Relaxed point defects in MgZnSe2 (P-4m2)

Each is one defect in a periodic cell, named by the atoms that it adds and removes. Nearby atoms may have rearranged, and its site needn't be the most stable one. Unless it was free, the lattice is the bulk crystal's, which may come from another functional.

Ti in place of one Mg atom (Mg11Se24TiZn12, charge +2), loosely relaxed in r2SCAN+rVV10:
48
Lattice="-4.0798 -8.1596 -5.8167 4.0798 -8.1596 5.8167 -8.1596 4.0798 5.8167" pbc="T T T"
Zn -6.227 -6.146 -2.857
Se -2.064 -12.205 -1.526
Se -6.108 -8.174 -1.531
Se -2.047 -8.17 -1.511
Se -6.15 -4.097 -1.549
Se -2.079 -4.115 -1.541
Mg -4.112 -12.201 0.001
Mg -4.087 -8.174 0.032
Mg -8.145 -4.09 0.036
Mg -4.122 -4.118 -0.002
Ti -0.004 -0.001 0.004
Se -0.015 -14.381 1.472
Se -8.137 -6.139 1.514
Se -4.073 -6.133 1.534
Se 0.022 -6.111 1.54
Se -4.095 -2.053 1.49
Se -8.147 -2.027 1.499
Se -0.003 -1.951 1.452
Se -4.091 -10.208 1.572
Se 0.004 -10.209 1.553
Zn -2.041 -10.193 2.929
Zn -6.135 -10.083 2.883
Zn -10.099 -6.091 2.93
Zn -6.099 -6.106 2.913
Zn -2.036 -6.116 2.896
Zn -10.092 -2.079 2.942
Zn -6.117 -2.06 2.895
Zn -2.145 -2.028 2.928
Se -2.023 -4.063 4.248
Se 2.153 -8.155 4.338
Se -6.106 -8.135 4.317
Se -1.985 -8.147 4.277
Se -6.127 -4.075 4.28
Se -6.117 -0.023 4.289
Se -6.237 -12.241 4.352
Mg -8.162 -8.126 5.783
Mg -4.031 -8.146 5.794
Mg -8.141 -4.084 5.825
Mg -4.07 -4.069 5.767
Mg -8.174 -0.042 5.763
Mg -4.075 -0.012 5.807
Mg -0.01 -8.145 5.858
Se -4.073 -6.098 7.322
Se -0.033 -6.085 7.345
Se -4.062 -2.053 7.336
Zn -6.092 -6.225 8.661
Zn -2.072 -6.22 8.687
Zn -6.086 -1.924 8.663

Ti in place of one Mg atom (Mg11Se24TiZn12, atomic moments summing to 1.6 μB), loosely relaxed in r2SCAN+rVV10:
48
Lattice="-4.0798 -8.1596 -5.8167 4.0798 -8.1596 5.8167 -8.1596 4.0798 5.8167" pbc="T T T"
Zn -6.13 -6.115 -2.897
Se -2.038 -12.244 -1.527
Se -6.123 -8.159 -1.524
Se -2.036 -8.159 -1.522
Se -6.124 -4.075 -1.526
Se -2.048 -4.075 -1.525
Mg -4.08 -8.158 -0.003
Ti -12.232 -4.083 0.001
Mg -8.16 -4.08 0.002
Mg -4.087 -4.081 0.001
Se -4.071 -10.2 1.518
Se -0.003 -10.199 1.523
Se -8.159 -6.12 1.526
Se -4.079 -6.121 1.525
Se -0.004 -6.119 1.52
Se -8.161 -2.038 1.524
Se -4.083 -2.041 1.525
Se -0.001 -14.25 1.552
Se -0.001 -2.07 1.554
Zn -6.115 -10.19 2.884
Zn -2.038 -10.2 2.905
Zn -10.189 -6.123 2.921
Zn -6.118 -6.121 2.905
Zn -2.039 -6.119 2.904
Zn -10.189 -2.036 2.921
Zn -6.121 -2.043 2.904
Zn -2.053 -2.044 2.92
Se -6.093 -12.241 4.251
Se -6.116 -8.161 4.283
Se -2.034 -8.16 4.28
Se 2.019 -8.159 4.258
Se -6.12 -4.081 4.285
Se -2.039 -4.084 4.29
Se -6.122 -0.002 4.282
Mg -8.155 -8.153 5.809
Mg -4.073 -8.165 5.806
Mg -0.002 -8.163 5.813
Mg -8.155 -4.08 5.815
Mg -4.081 -4.081 5.811
Mg 0.002 -4.08 5.812
Mg -8.161 -0.005 5.807
Mg -4.086 0.005 5.811
Se -4.08 -6.126 7.329
Se 0.006 -6.121 7.332
Se -4.081 -2.037 7.33
Zn -6.12 -6.129 8.707
Zn -2.035 -6.134 8.7
Zn -6.122 -2.029 8.706

Ti in place of one Mg atom (Mg11Se24TiZn12, charge -2), loosely relaxed in r2SCAN+rVV10:
48
Lattice="-4.0798 -8.1596 -5.8167 4.0798 -8.1596 5.8167 -8.1596 4.0798 5.8167" pbc="T T T"
Zn -6.138 -7.199 -3.861
Se -2.113 -12.097 -1.578
Se -6.149 -8.18 -1.554
Se -6.187 -4.129 -1.601
Se -2.012 -8.14 -1.479
Se -2.059 -4.104 -1.459
Mg -0.056 -12.337 -0.074
Mg -8.154 -4.032 -0.067
Mg -4.223 -4.046 -0.063
Mg -4.101 -12.202 -0.011
Mg -8.167 -8.125 0
Mg -4.112 -8.122 -0.032
Mg -0.003 -8.071 0.11
Mg -0.03 -4.067 0.093
Se -0.052 -10.25 1.442
Se -0.001 -1.861 1.437
Se -4.039 -10.154 1.518
Se -8.16 -6.064 1.505
Se -4.109 -6.083 1.508
Se -8.094 -2.022 1.529
Se -4.099 -2.041 1.536
Se 0.186 -14.153 1.645
Se 0.06 -6.061 1.594
Zn -1.995 -6.132 2.828
Zn -6.06 -10.208 2.888
Zn -6.127 -6.089 2.91
Zn -10.223 -6.018 2.859
Zn -2.023 -2.06 2.899
Zn -6.09 -2.029 2.942
Zn -2.007 -10.24 2.981
Zn -10.059 -2.039 2.984
Se 1.834 -8.372 4.097
Se -6.102 -8.132 4.275
Se -2.005 -8.144 4.286
Se -6.14 -4.063 4.334
Se -2.069 -4.099 4.273
Se -6.161 0.02 4.334
Se -6.279 -12.19 4.4
Mg -4.045 -8.158 5.784
Ti 3.599 -7.825 5.756
Mg -4.082 -4.06 5.841
Mg 0.053 -8.092 5.885
Se -4.119 -6.137 7.325
Se -4.024 -2.008 7.335
Se -0.179 -6.022 7.377
Zn -6.197 -6.344 8.597
Zn -2.143 -6.061 8.81
Zn -5.037 -2.041 9.621

Ti in place of one Mg atom (Mg11Se24TiZn12, charge -4), loosely relaxed in r2SCAN+rVV10:
48
Lattice="-4.0798 -8.1596 -5.8167 4.0798 -8.1596 5.8167 -8.1596 4.0798 5.8167" pbc="T T T"
Zn -6.079 -7.158 -3.95
Se -6.037 -8.138 -1.571
Se -6.083 -4.076 -1.638
Se -2.195 -11.806 -1.463
Se -1.917 -8.132 -1.521
Se -1.944 -4.133 -1.484
Mg -8.101 -4.087 -0.172
Mg -4.119 -4.01 -0.103
Mg -4.009 -8.193 -0.012
Mg -4.145 -12.054 0.15
Se -0.023 -10.22 1.426
Se -8.099 -6.111 1.423
Se -8.02 -2.079 1.446
Se -0.004 -1.846 1.393
Se -4.055 -6.063 1.454
Se -4.008 -2.002 1.49
Se 0.3 -14.098 1.643
Se -4.148 -10.055 1.649
Se 0.065 -6.058 1.594
Zn -10.193 -5.943 2.707
Zn -6.087 -6.149 2.849
Zn -1.984 -6.122 2.835
Zn -2.062 -10.187 2.877
Zn -9.956 -2.05 2.947
Zn -6.01 -2.084 2.866
Zn -1.947 -2.035 2.907
Zn -7.506 -10.308 3.695
Se 1.973 -8.538 4.043
Se -6.118 -8.152 4.22
Se -1.902 -8.126 4.283
Se -6.083 -4.116 4.255
Se -2.017 -4.085 4.269
Se -6.092 -0.065 4.278
Se -6.244 -12.381 4.443
Zn 2.357 -5.987 4.563
Mg -8.178 -8.193 5.72
Mg -4.026 -8.235 5.659
Ti 3.67 -7.728 5.735
Mg 0.261 -8.004 5.82
Mg -4.035 -4.079 5.816
Mg -3.983 -0.071 5.77
Mg -8.065 -3.982 5.897
Mg -8.079 0.024 5.903
Se -4.079 -6.233 7.217
Se -4.22 -2.06 7.214
Se -0.21 -6.002 7.384
Zn -6.135 -6.421 8.506
Zn -2.161 -6.137 8.776

Ti in place of one Mg atom (Mg11Se24TiZn12, charge -3, atomic moments summing to 0.8 μB), loosely relaxed in r2SCAN+rVV10:
48
Lattice="-4.0798 -8.1596 -5.8167 4.0798 -8.1596 5.8167 -8.1596 4.0798 5.8167" pbc="T T T"
Zn -6.097 -7.199 -3.951
Se -6.085 -8.139 -1.567
Se -6.113 -4.097 -1.634
Se -2.198 -12.045 -1.526
Se -1.983 -8.142 -1.498
Se -1.981 -4.077 -1.481
Mg -8.051 -4.077 -0.08
Mg -4.15 -4.019 -0.1
Ti -0.312 -15.908 -0.045
Mg -8.102 -8.163 -0.039
Mg -4.072 -8.19 0.007
Mg -4.166 -12.084 0.095
Mg 0.026 -8.087 0.086
Mg 0.035 -4.053 0.087
Se -0.081 -10.248 1.422
Se -0.006 -1.869 1.438
Se -8.136 -6.107 1.497
Se -4.074 -6.065 1.465
Se -8.026 -2.057 1.505
Se -4.036 -2.013 1.504
Se 0.295 -14.102 1.649
Se -4.201 -10.102 1.627
Se 0.045 -6.068 1.573
Zn -1.996 -6.117 2.837
Zn -10.227 -6.015 2.824
Zn -2.117 -10.212 2.884
Zn -6.088 -6.103 2.858
Zn -6.016 -2.062 2.912
Zn -1.979 -2.031 2.914
Zn -9.971 -2.03 2.989
Zn -6.948 -10.262 3.584
Se 1.908 -8.396 4.099
Se -6.078 -8.068 4.31
Se -1.97 -8.137 4.27
Se -6.117 -4.093 4.296
Se -2.063 -4.083 4.266
Se -6.115 -0.023 4.299
Se -6.178 -12.382 4.469
Mg -8.227 -8.256 5.698
Mg -4.004 -8.191 5.763
Mg 0.117 -8.054 5.833
Mg -4.068 -4.076 5.823
Se -4.119 -6.167 7.292
Se -0.19 -6.012 7.342
Se -4.147 -2.027 7.258
Zn -6.214 -6.312 8.552
Zn -2.138 -6.13 8.745
Zn -5.318 -2.021 9.609

Ti in place of one Mg atom (Mg11Se24TiZn12, charge -1, atomic moments summing to 2.1 μB), loosely relaxed in r2SCAN+rVV10:
48
Lattice="-4.0798 -8.1596 -5.8167 4.0798 -8.1596 5.8167 -8.1596 4.0798 5.8167" pbc="T T T"
Zn -2.045 -10.214 -2.873
Zn -6.09 -6.112 -2.888
Zn -2.034 -6.096 -2.868
Se -2.035 -12.276 -1.53
Se -6.12 -8.163 -1.512
Se -2.032 -8.157 -1.516
Se -6.126 -4.065 -1.509
Se -2.045 -4.041 -1.514
Mg -4.063 -12.249 -0.003
Mg -4.07 -8.16 -0.006
Mg -0.002 -8.161 0
Mg -8.182 -4.074 0
Mg -4.08 -4.072 0.004
Mg -0.005 -4.057 -0.004
Se -4.065 -10.203 1.511
Se -0.015 -10.209 1.501
Se -8.172 -6.116 1.525
Se -4.088 -6.12 1.522
Se -0.026 -6.112 1.498
Se -8.164 -2.036 1.527
Se -4.076 -2.037 1.536
Se 0.021 -14.26 1.558
Se 0.006 -2.053 1.556
Zn -6.115 -10.212 2.879
Zn -2.034 -10.2 2.901
Zn -6.129 -6.121 2.902
Zn -2.044 -6.122 2.904
Zn -2.029 -2.053 2.927
Zn -6.124 -2.035 2.905
Se 2.012 -8.162 4.237
Se -6.117 -12.243 4.265
Se -6.12 -8.166 4.28
Se -2.03 -8.162 4.289
Se -6.122 -4.08 4.29
Se -2.034 -4.097 4.303
Se -6.126 0.011 4.283
Mg -8.161 -8.181 5.81
Mg -4.077 -8.171 5.801
Mg 0.019 -8.164 5.811
Ti 4.05 -8.158 5.818
Mg -4.081 -4.085 5.812
Mg -4.09 0.011 5.811
Se -4.073 -6.131 7.314
Se 0.039 -6.127 7.335
Se -4.081 -2.037 7.314
Zn -6.123 -6.115 8.686
Zn -2.02 -6.113 8.685
Zn -6.133 -2.05 8.685

Ti in place of one Mg atom (Mg11Se24TiZn12, charge +1, atomic moments summing to 0.9 μB), loosely relaxed in r2SCAN+rVV10:
48
Lattice="-4.0798 -8.1596 -5.8167 4.0798 -8.1596 5.8167 -8.1596 4.0798 5.8167" pbc="T T T"
Zn -6.181 -6.138 -2.88
Se -2.047 -12.223 -1.518
Se -6.12 -8.17 -1.526
Se -2.037 -8.162 -1.509
Se -6.15 -4.091 -1.54
Se -2.066 -4.098 -1.526
Mg -4.097 -12.219 0
Mg -4.085 -8.165 0.015
Mg -8.17 -4.083 0.013
Mg -4.115 -4.101 -0.001
Se -0.009 -14.331 1.531
Se -4.082 -10.202 1.544
Se 0.005 -10.213 1.539
Se -8.149 -6.125 1.519
Se -4.077 -6.126 1.531
Se 0.016 -6.106 1.532
Se -8.159 -2.034 1.511
Se -4.09 -2.044 1.502
Se 0.004 -1.994 1.526
Zn -2.039 -10.201 2.912
Zn -6.126 -10.136 2.884
Zn -10.138 -6.104 2.934
Zn -6.109 -6.113 2.911
Zn -2.034 -6.116 2.897
Zn -10.15 -2.059 2.93
Zn -6.12 -2.051 2.896
Zn -2.097 -2.035 2.915
Se -6.179 -12.239 4.275
Se -1.997 -8.156 4.274
Se 2.1 -8.159 4.276
Se -6.109 -8.149 4.302
Se -6.122 -4.076 4.283
Se -2.03 -4.071 4.266
Se -6.125 -0.011 4.285
Mg -8.153 -8.154 5.803
Mg -4.043 -8.158 5.794
Mg 0.01 -8.153 5.829
Mg -8.143 -4.081 5.827
Mg -4.073 -4.072 5.789
Mg -8.169 -0.008 5.79
Mg -4.085 0 5.809
Ti -8.157 4.077 5.816
Se -4.08 -6.116 7.32
Se -0.016 -6.106 7.337
Se -4.072 -2.039 7.331
Zn -6.105 -6.181 8.691
Zn -2.06 -6.177 8.693
Zn -6.099 -1.977 8.694
